Relaxed crystal structures

YZnAlGe2 (P3m1), relaxed in r2SCAN:
{"group": "P3m1", "cell": {"a": 4.161, "c": 6.814}, "sites": [["Y", "1a", 0, 0, 0], ["Zn", "1b", "1/3", "2/3", 0.3473], ["Al", "1c", "2/3", "1/3", 0.6182], ["Ge", "1b", "1/3", "2/3", 0.7403], ["Ge", "1c", "2/3", "1/3", 0.2462]]}
